Relaxed structures from a DFT study of a free-standing (001) film of 3 cation layers cut from polar orthorhombic (Pca21) HfO2; polar axis c, with 2 H2O taken up on each face and 1 × (H⁺ taken off on the positive face and H⁺ added on the negative face) per 26 Å² cell

They can include metastable forms, forms that only their symmetry keeps from distorting, and reference structures, such as a clean host or a free molecule. Many lattices were held, and may come from another functional. Learned potentials proposed many of the starting structures, and made any amorphous part.

A film (8 H, 6 Hf and 16 O atoms), relaxed in r2SCAN+rVV10:
30
Lattice="5.0147 0 0 0 5.2247 0 0 0 23.3" pbc="T T F"
H 2.411 1.224 6.991
O 2.164 1.4 7.903
O 2.873 3.992 7.924
H 3.603 4.656 7.942
H 1.027 2.562 8.13
O 0.44 3.221 8.58
O 4.638 0.646 8.709
Hf 3.653 2.361 9.179
Hf 1.37 5.015 9.163
O 2.28 1.226 10.401
O 2.726 3.821 10.445
O 4.602 1.949 11.096
O 0.413 4.536 11.057
Hf 3.7 0.148 11.677
Hf 1.337 2.766 11.704
O 2.284 1.32 12.948
O 2.749 3.947 12.955
O 0.371 3.294 13.538
O 4.656 0.667 13.552
Hf 3.674 2.4 14.204
Hf 1.383 5.012 14.16
O 2.223 1.263 15.446
O 2.684 3.857 15.421
H 0.606 2.013 15.909
O 4.674 2.207 16.044
O 0.33 4.726 16.139
H 4.907 3.821 16.229
H 4.715 0.23 16.286
H 2.524 0.968 16.309
H 2.427 3.601 16.309

A film (8 H, 6 Hf and 16 O atoms), relaxed in r2SCAN+rVV10:
30
Lattice="5.0147 0 0 0 5.2247 0 0 0 23.7" pbc="T T F"
H 2.403 1.257 7
O 2.148 1.44 7.909
O 2.859 4.033 7.936
H 3.589 4.697 7.95
H 1.009 2.6 8.12
O 0.421 3.26 8.568
O 4.623 0.687 8.689
Hf 3.639 2.396 9.178
Hf 1.349 5.051 9.161
O 2.266 1.253 10.415
O 2.702 3.847 10.458
O 0.382 4.565 11.029
O 4.594 1.977 11.073
Hf 3.687 0.181 11.678
Hf 1.311 2.801 11.705
O 2.261 1.379 12.992
O 2.728 4.009 12.982
O 4.666 0.735 13.504
O 0.291 3.375 13.476
Hf 3.657 2.434 14.206
Hf 1.341 5.03 14.176
O 2.267 3.484 15.421
O 2.695 0.857 15.482
H 4.166 0.036 15.836
H 1.547 2.918 15.767
O 4.898 2.422 15.955
O 0.062 4.915 16.019
H 4.956 3.924 16.212
H 2.327 1.018 16.354
H 4.62 1.887 16.7

A film (8 H, 6 Hf and 16 O atoms), relaxed in r2SCAN+rVV10:
30
Lattice="5.0147 0 0 0 5.2247 0 0 0 23.8" pbc="T T F"
H 2.391 1.241 7.022
O 2.141 1.423 7.932
O 2.853 4.016 7.961
H 3.583 4.682 7.978
H 1.006 2.583 8.155
O 0.42 3.242 8.609
O 4.616 0.668 8.721
Hf 3.632 2.38 9.205
Hf 1.345 5.037 9.19
O 2.261 1.242 10.434
O 2.702 3.837 10.485
O 4.586 1.966 11.1
O 0.385 4.558 11.07
Hf 3.682 0.17 11.706
Hf 1.305 2.785 11.729
O 2.26 1.366 12.994
O 2.737 3.984 13.011
O 4.676 0.726 13.536
O 0.305 3.336 13.522
Hf 3.646 2.412 14.235
Hf 1.344 5.016 14.186
O 2.616 0.892 15.46
O 2.292 3.51 15.502
H 1.599 2.918 15.854
H 3.164 0.293 15.981
O 4.849 2.298 16.044
O 0.154 5.111 16.109
H 0.044 0.958 16.221
H 4.29 2.658 16.74
H 0.771 4.796 16.778
